Relaxed structures: Im-3m W(100) on I4/mmm MoSi2(001)

1 cell of W(100) on 1 of MoSi2(001), with [010] along [100]; the film is strained by +1.2% and +1.2% in the plane and −0.8% along its normal. The learned potential PET-MAD placed the film on the substrate, for up to three pairs of terminations. DFT then relaxed up to 6 Å on each side of the interface, with the rest of the substrate held and the rest of the film rigid, and the same atoms of each slab alone.

The interface (Mo3Si6W8), relaxed in r2SCAN+rVV10:
17
Lattice="3.1979 0 0 0 3.1979 0 0 0 35.84" pbc="T T F"
Si 1.601 1.596 6.69
Mo 0 3.196 7.93
Si 1.599 1.598 9.186
Si 0 0 10.489
Mo 1.599 1.599 11.761
Si 3.197 0 13.066
Si 1.597 1.599 14.409
Mo 3.196 3.197 15.685
Si 1.596 1.598 17.101
W 3.194 3.197 18.506
W 1.595 1.598 19.998
W 3.194 3.197 21.585
W 1.595 1.598 23.125
W 3.194 3.197 24.712
W 1.595 1.598 26.236
W 3.196 3.198 27.882
W 1.601 1.598 29.244

The strained slab of Im-3m W(100) alone (W8), relaxed in r2SCAN+rVV10:
8
Lattice="3.1979 0 0 0 3.1979 0 0 0 24" pbc="T T F"
W 0.002 3.195 6.699
W 1.601 1.597 8.064
W 0.002 3.195 9.668
W 1.6 1.597 11.211
W 0.001 3.196 12.795
W 1.601 1.597 14.32
W 0.004 3.196 15.965
W 1.607 1.597 17.328
